Relaxed structures from a DFT study of an As dangling bond (backed by two Ga and one In) near the interface of Al2O3 on In0.5Ga0.5As(110)

They can include metastable forms and reference structures, such as a clean host or a free molecule. Learned potentials proposed many of the starting structures, and made any amorphous part.

A periodic cell (Al60As54Ga30H3In24O90, charge -1), relaxed in r2SCAN:
261
Lattice="11.849 0 0 0 12.4576 0 0.4713 -0.3127 30.4117" pbc="T T T"
As 1.7 4.133 0.136
As 1.672 8.269 0.18
As 7.379 8.325 0.21
As 1.681 0.002 0.299
As 7.519 12.302 0.383
As 7.835 4.115 0.462
Ga 3.117 6.215 0.49
Ga 8.854 6.468 0.684
Ga 8.982 1.722 0.759
Ga 8.834 10.233 0.761
Ga 2.792 10.327 0.828
Ga 2.828 2.112 0.875
In 0.223 4.136 2.318
In 0.256 8.265 2.397
In 6.123 4.174 2.485
As 10.452 6.218 2.547
In 6.056 8.245 2.463
In 0.205 12.375 2.485
In 6.069 12.408 2.53
As 10.503 2.027 2.636
As 4.535 2.075 2.625
As 4.455 6.183 2.584
As 4.474 10.336 2.612
As 10.444 10.298 2.616
As 1.721 4.116 4.542
As 1.766 -0.044 4.617
As 7.677 -0.044 4.623
As 7.694 4.117 4.609
Ga 3.127 6.172 4.638
Ga 9.063 6.199 4.625
As 1.757 8.25 4.578
As 7.67 8.26 4.572
Ga 9.048 10.332 4.647
Ga 9.05 2.033 4.654
Ga 3.114 2.057 4.666
Ga 3.112 10.331 4.667
In 0.155 4.106 6.646
In 0.153 8.259 6.647
In 0.155 -0.038 6.678
In 6.084 -0.034 6.703
As 4.479 2.042 6.742
As 10.403 2.033 6.731
In 6.096 4.112 6.693
As 4.479 6.174 6.711
As 10.406 6.182 6.712
In 6.092 8.244 6.666
As 4.5 10.33 6.707
As 10.407 10.338 6.71
As 1.736 8.261 8.746
Ga 3.112 10.334 8.746
As 1.745 -0.044 8.771
As 7.67 -0.038 8.8
Ga 3.101 2.042 8.806
Ga 9.043 2.033 8.802
As 1.727 4.109 8.763
As 7.677 4.104 8.799
Ga 3.101 6.183 8.757
Ga 9.049 6.18 8.792
As 7.685 8.254 8.763
Ga 9.038 10.343 8.763
As 4.479 6.17 10.808
In 6.08 8.238 10.833
In 11.998 8.265 10.838
As 4.504 10.329 10.782
As 10.383 10.339 10.832
In 6.065 -0.026 10.879
In 11.999 -0.042 10.851
As 4.458 2.033 10.898
As 10.388 2.033 10.893
In 6.077 4.097 10.88
In 12.005 4.094 10.87
As 10.405 6.175 10.884
Ga 3.179 10.326 12.844
Ga 8.937 10.359 12.838
As 1.777 -0.082 12.92
As 1.78 4.095 12.946
Ga 3.13 6.175 12.861
As 7.636 8.234 12.944
As 1.776 8.262 12.896
As 7.608 -0.006 12.996
Ga 3.133 2.01 13.006
Ga 9.004 2.036 12.966
As 7.628 4.116 13.007
Ga 9.022 6.177 12.953
In 11.869 -0.108 14.859
In 11.966 8.334 14.935
As 10.278 10.295 14.854
As 4.592 10.396 14.859
As 10.467 2.05 14.984
In 12.058 4.103 15.037
As 4.395 6.166 14.975
As 10.449 6.178 15.002
In 6.019 8.218 15.027
In 6.023 4.088 15.119
As 4.465 2.004 15.154
In 6.249 0 15.289
Ga 2.63 6.463 16.684
Ga 3.052 10.336 16.731
As 1.62 -0.081 16.92
Ga 8.919 10.269 16.912
Ga 2.809 2.04 17.018
As 7.93 3.839 16.989
Ga 9.026 6.03 17.01
As 1.412 8.506 17.141
As 7.573 8.066 17.168
Ga 9.605 1.771 17.312
As 1.51 4.27 17.324
As 7.813 -0.016 17.431
H 4.022 10.473 17.974
H 7.16 3.996 18.286
O 3.592 6.631 18.33
O 10.321 9.982 18.279
O 10.824 2.818 18.463
O 3.395 1.442 18.905
O 9.974 5.541 18.868
O 10.461 0.483 19.03
O 4.972 4.052 19.146
Al 11.341 4.436 19.11
Al 10.967 11.337 19.2
Al 2.094 0.136 19.29
Al 3.779 5.27 19.405
Al 3.851 7.834 19.586
Al 7.026 8.43 19.619
O 5.148 9.017 19.584
Al 9.727 9.09 19.713
O 8.034 9.86 19.677
O 0.777 11.174 19.722
O 8.748 7.649 19.883
Al 11.156 1.815 19.974
Al 4.011 2.67 20.004
O 6.254 11.554 20.07
O 2.765 4.072 20.243
O 3.182 11.263 20.247
O 1.095 1.353 20.277
Al 8.989 6.014 20.261
Al 4.841 10.604 20.34
O 5.926 2.283 20.42
Al 6.233 3.999 20.405
O 0.693 5.682 20.416
O 2.282 8.347 20.351
O 7.336 5.373 20.541
O 4.504 6.485 20.534
Al 1.865 10.092 20.527
O 11.277 8.53 20.645
Al 6.302 0.66 20.773
O 10.925 3.594 20.752
O 10.054 10.732 20.753
Al 8.081 11.182 20.763
Al 0.769 7.378 20.902
O 8.034 0.509 21.117
O 6.678 7.932 21.393
Al 1.646 4.596 21.508
Al 5.921 6.305 21.617
O 10.648 1.175 21.696
O 3.531 2.126 21.683
Al 1.838 1.768 21.813
O 5.432 4.485 21.925
O 9.809 5.914 21.884
Al 11.159 9.934 21.964
O 5.231 0.394 22.089
O 1.165 9.944 22.142
O 4.961 10.175 22.113
Al 8.992 1.39 22.252
Al 10.193 4.181 22.261
O 7.739 10.463 22.39
O 1.118 3.186 22.537
O 8.724 3.127 22.615
Al 6.433 9.237 22.554
O 2.607 5.427 22.724
O 0.549 7.06 22.713
O 1.384 0.478 22.963
Al 4.8 1.948 23.015
Al 10.609 7.126 23.02
Al 11.437 0.402 23.077
O 5.182 6.578 23.186
O 10.393 8.855 23.155
O 11.01 11.216 23.291
Al 4.739 11.594 23.264
Al 4.306 5.012 23.354
O 8.92 0.415 23.729
O 11.11 4.375 23.743
Al 1.942 9.637 23.704
O 2.876 8.16 23.82
O 6.437 1.951 23.902
Al 1.944 6.602 23.931
Al 7.945 11.356 23.947
Al 7.579 3.29 24.126
O 4.249 3.398 24.052
O 3.171 10.873 24.122
O 4.05 0.712 24.151
O 6.112 8.726 24.188
O 6.255 11.689 24.2
Al 0.438 2.973 24.332
O 11.151 1.539 24.384
Al 4.508 7.635 24.416
Al 2.315 0.54 24.49
O 10.108 6.707 24.645
Al 10.696 10 24.585
O 6.906 4.747 24.659
O 3.573 6.008 24.918
O 0.673 9.634 24.895
O 8.838 10.228 24.943
O 2.035 2.215 24.967
Al 6.035 0.66 25.305
Al 9.458 1.247 25.28
Al 11.215 5.324 25.292
O 8.799 2.906 25.361
O 0.886 6.389 25.405
Al 3.662 2.772 25.588
O 12.076 3.832 25.883
Al 6.532 8.502 25.911
O 2.006 -0.233 26.032
O 7.737 0.461 26.006
Al 3.277 10.995 25.964
O 7.506 7.006 26.078
O 4.8 8.155 26.136
Al 9.257 7.028 26.186
O 5.005 1.8 26.322
Al 6.838 5.301 26.297
O 10.757 10.284 26.344
O 4.889 11.401 26.267
O 2.965 3.97 26.749
Al 3.754 5.592 26.654
O 10.181 5.64 26.784
O 2.488 9.673 26.815
Al 0.625 9.919 26.769
Al 8.968 10.089 26.777
O 10.096 1.452 26.901
O 7.114 9.819 26.924
O 5.351 5.42 27.07
Al 8.977 3.046 27.172
Al 1.154 6.813 27.163
Al 1.297 3.658 27.297
O 9.425 8.368 27.309
O 2.876 6.944 27.441
O 7.728 4.318 27.498
Al 3.711 8.549 27.531
O 12.115 8.265 27.603
Al 5.714 10.727 27.675
Al 1.721 0.307 27.821
Al 7.891 0.315 27.826
O 0.916 1.965 27.843
O 9.104 11.468 27.919
O 0.718 5.269 27.972
O 0.484 11.425 27.953
Al 4.93 1.24 28.074
O 6.196 -0.102 28.211
O 3.361 0.58 28.194
Al 11.06 1.852 28.3
O 8.014 1.997 28.27
O 10.387 3.509 28.355
Al 10.831 5.209 28.384
O 4.709 9.575 28.486
Al 10.629 8.264 28.666
Al 10.717 11.468 28.795
Al 6.949 3.324 28.886
O 5.408 2.593 29.025
O 10.492 6.608 29.376
O 10.715 0.667 29.526
O 10.566 9.825 29.512
H 4.661 5.91 29.755

A periodic cell (Al60As54Ga30H3In24O90, net moment 1 μB), relaxed in r2SCAN:
261
Lattice="11.849 0 0 0 12.4576 0 0.4713 -0.3127 30.4117" pbc="T T T"
As 1.713 4.104 0.15
As 1.706 8.234 0.206
As 7.387 8.299 0.21
As 1.699 12.428 0.313
As 7.536 12.278 0.418
As 7.848 4.098 0.456
Ga 3.144 6.16 0.491
Ga 9.006 1.704 0.736
Ga 8.873 6.445 0.673
Ga 8.848 10.198 0.748
Ga 2.818 10.299 0.824
Ga 2.846 2.079 0.875
In 0.237 4.118 2.326
In 0.267 8.246 2.396
In 6.147 4.152 2.479
As 10.462 6.204 2.548
In 6.074 8.226 2.463
In 0.223 12.357 2.49
In 6.081 12.392 2.55
As 10.513 2.011 2.635
As 4.549 2.065 2.635
As 4.469 6.168 2.592
As 4.491 10.321 2.62
As 10.452 10.288 2.617
As 1.726 4.104 4.553
As 7.702 4.107 4.614
Ga 3.136 6.15 4.638
Ga 9.076 6.181 4.624
As 1.761 8.241 4.586
As 7.677 8.247 4.578
Ga 9.057 10.31 4.645
As 1.774 12.406 4.63
As 7.691 12.403 4.644
Ga 3.128 2.044 4.672
Ga 9.065 2.017 4.653
Ga 3.121 10.315 4.664
In 0.16 -0.042 6.687
In 6.088 -0.038 6.715
As 10.406 2.033 6.737
In 0.162 4.102 6.657
In 6.103 4.107 6.698
As 4.48 6.175 6.713
As 10.409 6.181 6.715
In 6.096 8.239 6.669
In 0.158 8.252 6.653
As 4.502 10.33 6.71
As 10.41 10.338 6.713
As 4.484 2.043 6.752
Ga 3.111 10.329 8.748
As 1.744 -0.044 8.781
As 7.671 -0.039 8.813
Ga 3.104 2.037 8.817
Ga 9.043 2.029 8.809
As 1.727 4.108 8.774
As 7.674 4.105 8.806
Ga 3.102 6.177 8.761
Ga 9.05 6.175 8.796
As 1.735 8.26 8.753
As 7.683 8.253 8.766
Ga 9.037 10.337 8.764
As 4.476 6.174 10.81
In 6.077 8.239 10.839
In 11.994 8.267 10.844
As 4.499 10.332 10.782
As 10.378 10.344 10.834
In 6.061 -0.026 10.89
In 11.994 -0.039 10.861
As 4.455 2.037 10.905
As 10.382 2.038 10.9
In 6.075 4.098 10.89
In 12.002 4.096 10.88
As 10.4 6.179 10.885
Ga 3.17 10.328 12.845
Ga 8.929 10.359 12.84
As 1.772 -0.078 12.925
Ga 3.125 6.177 12.865
As 7.63 8.237 12.946
As 1.769 8.264 12.899
As 7.602 -0.004 13.005
Ga 3.127 2.014 13.015
Ga 8.997 2.038 12.977
As 1.773 4.099 12.952
As 7.622 4.119 13.013
Ga 9.016 6.177 12.958
In 11.861 -0.106 14.864
In 11.955 8.335 14.935
As 10.27 10.298 14.853
As 4.582 10.398 14.856
As 10.458 2.051 14.991
In 12.048 4.105 15.043
As 4.388 6.172 14.976
As 10.44 6.181 15.001
In 6.013 8.222 15.033
In 6.02 4.095 15.13
As 4.459 2.013 15.155
In 6.232 0.003 15.294
Ga 2.62 6.468 16.686
Ga 3.037 10.337 16.727
As 1.616 -0.074 16.915
Ga 8.91 10.271 16.914
Ga 2.801 2.049 17.02
As 7.927 3.837 16.992
Ga 9.018 6.03 17.015
As 1.399 8.51 17.138
As 7.567 8.07 17.167
Ga 9.61 1.76 17.331
As 1.502 4.277 17.322
As 7.801 -0.015 17.427
H 4.011 10.472 17.964
H 7.149 4.003 18.282
O 3.583 6.639 18.329
O 10.315 9.991 18.276
O 10.824 2.829 18.461
O 3.389 1.45 18.897
O 9.968 5.548 18.863
O 10.457 0.495 19.016
O 4.968 4.06 19.14
Al 11.339 4.447 19.112
Al 10.962 11.347 19.198
Al 2.09 0.141 19.286
Al 3.778 5.279 19.404
Al 3.848 7.842 19.586
Al 7.021 8.439 19.618
O 5.145 9.025 19.58
Al 9.723 9.098 19.711
O 8.031 9.869 19.676
O 0.772 11.183 19.717
O 8.743 7.657 19.874
Al 11.156 1.825 19.972
Al 4.009 2.677 19.997
O 6.251 11.56 20.067
O 2.761 4.08 20.237
O 3.179 11.27 20.241
O 1.092 1.36 20.272
Al 8.984 6.024 20.258
O 2.276 8.356 20.346
Al 4.838 10.611 20.339
O 5.922 2.289 20.412
Al 6.229 4.006 20.4
O 0.687 5.689 20.41
O 7.332 5.38 20.537
O 4.503 6.493 20.531
Al 1.86 10.101 20.524
O 11.27 8.537 20.645
O 10.923 3.601 20.75
Al 6.3 0.667 20.767
O 10.052 10.743 20.752
Al 8.078 11.189 20.765
Al 0.764 7.386 20.899
O 8.032 0.516 21.11
O 6.676 7.939 21.391
Al 1.643 4.604 21.503
Al 5.92 6.311 21.614
O 10.647 1.178 21.687
O 3.53 2.132 21.676
Al 1.838 1.774 21.806
O 5.429 4.489 21.921
O 9.805 5.923 21.879
Al 11.154 9.941 21.965
O 5.231 0.401 22.086
O 1.16 9.952 22.139
O 4.959 10.181 22.11
Al 8.99 1.396 22.245
Al 10.188 4.19 22.256
O 7.738 10.471 22.392
O 1.119 3.191 22.531
O 8.722 3.133 22.613
Al 6.432 9.243 22.553
O 2.604 5.434 22.72
O 0.546 7.068 22.71
O 1.385 0.484 22.957
Al 4.8 1.958 23.006
Al 10.606 7.135 23.015
Al 11.438 0.408 23.068
O 5.181 6.582 23.182
O 10.391 8.864 23.16
Al 4.304 5.018 23.348
O 11.009 11.223 23.293
Al 4.739 11.6 23.258
O 8.917 0.422 23.723
O 11.109 4.382 23.734
Al 1.938 9.644 23.7
O 2.874 8.167 23.82
O 6.435 1.96 23.898
Al 1.942 6.609 23.926
Al 7.942 11.365 23.949
O 4.247 3.403 24.048
Al 7.579 3.297 24.123
O 3.169 10.882 24.117
O 4.054 0.722 24.151
O 6.111 8.731 24.186
O 6.249 11.692 24.202
Al 0.438 2.979 24.319
O 11.151 1.546 24.375
Al 4.506 7.64 24.412
Al 2.318 0.544 24.482
O 10.105 6.711 24.641
Al 10.695 10.009 24.589
O 6.904 4.75 24.663
O 3.572 6.014 24.915
O 0.673 9.644 24.897
O 8.839 10.241 24.948
O 2.033 2.217 24.966
Al 6.03 0.674 25.29
Al 9.467 1.256 25.265
Al 11.212 5.329 25.281
O 8.8 2.912 25.358
O 0.884 6.392 25.403
Al 3.664 2.773 25.581
O 12.07 3.835 25.872
Al 6.531 8.504 25.907
O 2.011 -0.228 26.026
O 7.73 0.466 25.993
Al 3.277 10.992 25.957
O 7.504 7.007 26.08
O 4.799 8.159 26.133
Al 9.254 7.028 26.179
O 5.002 1.799 26.326
Al 6.834 5.303 26.301
O 4.884 11.4 26.281
O 10.757 10.284 26.355
Al 3.756 5.595 26.648
O 2.967 3.972 26.743
O 10.182 5.643 26.78
O 2.488 9.676 26.818
Al 0.628 9.919 26.769
Al 8.965 10.088 26.779
O 10.093 1.443 26.895
O 7.113 9.816 26.928
O 5.349 5.424 27.079
Al 8.973 3.045 27.168
Al 1.157 6.808 27.158
Al 1.297 3.657 27.273
O 9.424 8.365 27.308
O 2.877 6.945 27.444
O 7.723 4.313 27.501
Al 3.714 8.55 27.526
O 12.123 8.262 27.611
Al 5.713 10.722 27.682
Al 1.724 0.316 27.794
Al 7.889 0.316 27.797
O 0.915 1.97 27.837
O 9.096 11.468 27.926
O 0.724 5.261 27.97
O 0.489 11.435 27.955
Al 4.928 1.232 28.076
O 6.204 -0.108 28.223
O 3.353 0.584 28.213
Al 11.059 1.852 28.289
O 8.016 1.99 28.269
O 10.384 3.506 28.349
Al 10.835 5.205 28.373
O 4.707 9.569 28.497
Al 10.631 8.258 28.657
Al 10.716 11.467 28.784
Al 6.947 3.314 28.882
O 5.409 2.58 29.036
O 10.499 6.601 29.375
O 10.713 0.67 29.525
O 10.567 9.82 29.509
H 4.684 5.873 29.757

A periodic cell (Al60As54Ga30H3In24O90, charge -1), relaxed in HSE06:
261
Lattice="11.849 0 0 0 12.4576 0 0.4713 -0.3127 30.4117" pbc="T T T"
As 1.701 4.136 0.159
As 1.678 8.264 0.2
As 7.386 8.319 0.22
As 1.683 0.004 0.312
As 7.528 12.298 0.379
As 7.836 4.104 0.463
Ga 3.126 6.213 0.506
Ga 8.864 6.46 0.684
Ga 8.985 1.723 0.761
Ga 8.849 10.228 0.757
Ga 2.828 2.112 0.899
Ga 2.793 10.327 0.853
In 0.229 4.137 2.335
In 0.261 8.264 2.408
In 6.132 4.17 2.491
In 6.071 8.243 2.473
In 0.21 12.378 2.494
In 6.081 12.404 2.527
As 10.512 2.028 2.638
As 4.552 2.071 2.636
As 4.474 6.182 2.595
As 10.462 6.215 2.552
As 4.492 10.334 2.623
As 10.457 10.299 2.618
As 1.77 -0.044 4.624
As 7.68 -0.043 4.624
As 1.726 4.116 4.552
As 7.698 4.117 4.612
Ga 3.136 6.172 4.644
Ga 9.069 6.199 4.629
As 1.761 8.25 4.586
As 7.675 8.262 4.581
Ga 9.056 10.333 4.65
Ga 9.057 2.033 4.655
Ga 3.123 2.056 4.674
Ga 3.121 10.331 4.674
In 0.162 -0.037 6.683
In 6.091 -0.033 6.704
As 4.492 2.043 6.748
As 10.415 2.034 6.73
In 0.162 4.107 6.652
In 6.101 4.113 6.693
As 4.491 6.177 6.716
As 10.419 6.184 6.714
In 6.098 8.246 6.673
In 0.16 8.261 6.651
As 4.511 10.332 6.715
As 10.419 10.34 6.713
As 1.738 8.265 8.749
As 1.746 -0.042 8.777
As 7.671 -0.035 8.801
Ga 3.107 2.043 8.811
Ga 9.049 2.034 8.799
As 1.73 4.112 8.768
As 7.679 4.107 8.795
Ga 3.105 6.186 8.76
Ga 9.054 6.183 8.791
As 7.687 8.257 8.768
Ga 3.117 10.338 8.752
Ga 9.043 10.346 8.765
As 4.488 6.176 10.81
In 6.083 8.245 10.836
In 12.001 8.27 10.836
As 4.511 10.334 10.789
As 10.39 10.343 10.837
In 6.069 -0.022 10.879
In 12.004 -0.04 10.857
As 4.465 2.036 10.902
As 10.399 2.035 10.887
In 6.078 4.101 10.868
In 12.009 4.098 10.871
As 10.414 6.179 10.882
Ga 8.939 10.364 12.843
As 1.77 -0.077 12.93
As 1.781 4.101 12.946
Ga 3.131 6.184 12.861
Ga 9.024 6.182 12.947
As 7.634 8.238 12.948
As 1.774 8.269 12.893
Ga 3.182 10.335 12.851
As 7.605 -0.002 12.998
Ga 3.134 2.011 13.009
Ga 9.006 2.039 12.951
As 7.628 4.119 12.989
In 11.869 -0.104 14.875
In 11.967 8.337 14.926
As 10.284 10.3 14.861
As 4.604 10.401 14.865
As 10.474 2.061 14.962
In 12.057 4.114 15.03
As 4.397 6.172 14.976
As 10.45 6.186 14.998
In 6.021 8.222 15.031
In 6.014 4.093 15.084
As 4.469 2.007 15.154
In 6.254 0.007 15.292
Ga 2.625 6.456 16.69
Ga 3.053 10.32 16.73
As 1.636 -0.086 16.917
Ga 8.93 10.282 16.926
Ga 2.811 2.04 17.026
As 7.905 3.872 16.957
Ga 9.02 6.053 17.006
As 1.404 8.5 17.131
As 7.572 8.088 17.173
Ga 9.559 1.826 17.262
As 1.491 4.261 17.325
As 7.82 0.005 17.432
H 4.01 10.438 17.99
H 7.117 4.003 18.243
O 3.585 6.628 18.336
O 10.319 9.977 18.296
O 10.78 2.803 18.455
O 3.385 1.449 18.908
O 9.955 5.536 18.863
O 10.457 0.462 19.06
Al 11.308 4.415 19.093
O 4.969 4.051 19.153
Al 10.967 11.328 19.222
Al 2.085 0.134 19.292
Al 3.781 5.274 19.414
Al 3.848 7.838 19.584
Al 7.022 8.435 19.628
O 5.145 9.021 19.594
Al 9.72 9.091 19.729
O 8.03 9.863 19.691
O 0.78 11.167 19.725
O 8.741 7.649 19.884
Al 11.142 1.802 19.967
Al 4.003 2.673 20.009
O 6.251 11.56 20.078
O 2.764 4.077 20.243
O 3.181 11.261 20.248
O 1.086 1.352 20.275
Al 8.982 6.015 20.263
O 2.279 8.349 20.346
O 5.92 2.287 20.43
Al 6.221 4.004 20.416
O 0.699 5.692 20.424
Al 4.84 10.608 20.351
O 7.33 5.37 20.543
O 4.506 6.492 20.53
Al 1.866 10.09 20.528
O 10.915 3.592 20.737
O 11.272 8.524 20.658
Al 6.299 0.664 20.782
O 10.052 10.717 20.769
Al 8.075 11.184 20.775
Al 0.77 7.381 20.91
O 8.027 0.508 21.131
O 6.674 7.935 21.4
Al 1.642 4.604 21.504
Al 5.914 6.31 21.617
O 10.643 1.186 21.702
O 3.521 2.127 21.683
Al 1.827 1.774 21.808
O 5.424 4.496 21.926
O 9.81 5.912 21.88
Al 11.163 9.924 21.973
O 5.222 0.398 22.091
O 1.168 9.936 22.142
O 4.961 10.183 22.122
Al 8.991 1.394 22.257
Al 10.197 4.178 22.252
O 7.733 10.466 22.4
O 1.111 3.193 22.527
O 8.724 3.129 22.617
Al 6.429 9.241 22.56
O 2.602 5.428 22.725
O 0.55 7.062 22.717
O 1.375 0.489 22.962
Al 4.792 1.95 23.012
Al 10.613 7.124 23.019
Al 11.429 0.405 23.077
O 5.173 6.578 23.183
O 10.401 8.852 23.171
Al 4.297 5.016 23.349
O 11.017 11.215 23.29
Al 4.737 11.601 23.27
O 8.923 0.417 23.73
O 11.11 4.374 23.734
Al 1.94 9.641 23.709
O 2.872 8.162 23.826
O 6.432 1.958 23.897
Al 1.944 6.603 23.93
O 4.247 3.4 24.046
Al 7.944 11.363 23.954
O 4.044 0.718 24.148
Al 7.58 3.29 24.127
O 3.163 10.883 24.119
O 6.109 8.718 24.189
O 6.254 11.7 24.201
Al 0.434 2.972 24.318
O 11.147 1.542 24.382
Al 4.503 7.632 24.414
Al 2.31 0.542 24.484
O 10.105 6.697 24.639
Al 10.7 10.006 24.588
O 6.908 4.742 24.664
O 3.568 6.008 24.912
O 0.675 9.647 24.898
O 8.847 10.243 24.943
O 2.031 2.217 24.957
Al 6.04 0.676 25.295
Al 9.455 1.253 25.275
Al 11.216 5.322 25.281
O 8.794 2.907 25.361
O 0.884 6.387 25.401
Al 3.66 2.768 25.576
O 12.077 3.831 25.868
Al 6.53 8.486 25.909
O 2.003 -0.225 26.028
O 7.736 0.468 25.998
Al 3.268 11.001 25.963
O 7.507 6.993 26.077
O 4.799 8.14 26.129
Al 9.256 7.017 26.177
O 4.996 1.793 26.314
Al 6.834 5.29 26.301
O 10.758 10.272 26.349
O 4.883 11.386 26.257
Al 3.752 5.591 26.646
O 2.964 3.968 26.737
O 10.182 5.633 26.773
O 2.487 9.674 26.81
Al 0.626 9.915 26.77
Al 8.969 10.08 26.771
O 10.093 1.452 26.893
O 7.115 9.805 26.911
O 5.345 5.415 27.063
Al 8.972 3.038 27.172
Al 1.153 6.806 27.157
Al 1.295 3.654 27.275
O 9.424 8.357 27.296
O 2.873 6.943 27.433
O 7.718 4.302 27.5
Al 3.71 8.546 27.516
O 12.118 8.258 27.6
Al 5.714 10.714 27.656
Al 1.72 0.307 27.817
Al 7.89 0.307 27.816
O 0.915 1.967 27.838
O 0.488 11.423 27.947
O 9.1 11.461 27.906
O 0.719 5.258 27.961
Al 4.926 1.222 28.063
O 6.196 -0.117 28.195
O 3.359 0.561 28.193
Al 11.058 1.849 28.29
O 8.018 1.984 28.27
O 10.385 3.505 28.346
Al 10.833 5.203 28.369
O 4.715 9.562 28.468
Al 10.627 8.257 28.652
Al 10.714 11.463 28.777
Al 6.949 3.303 28.886
O 5.413 2.568 29.014
O 10.492 6.6 29.36
O 10.717 0.66 29.507
O 10.562 9.819 29.495
H 4.669 5.907 29.764
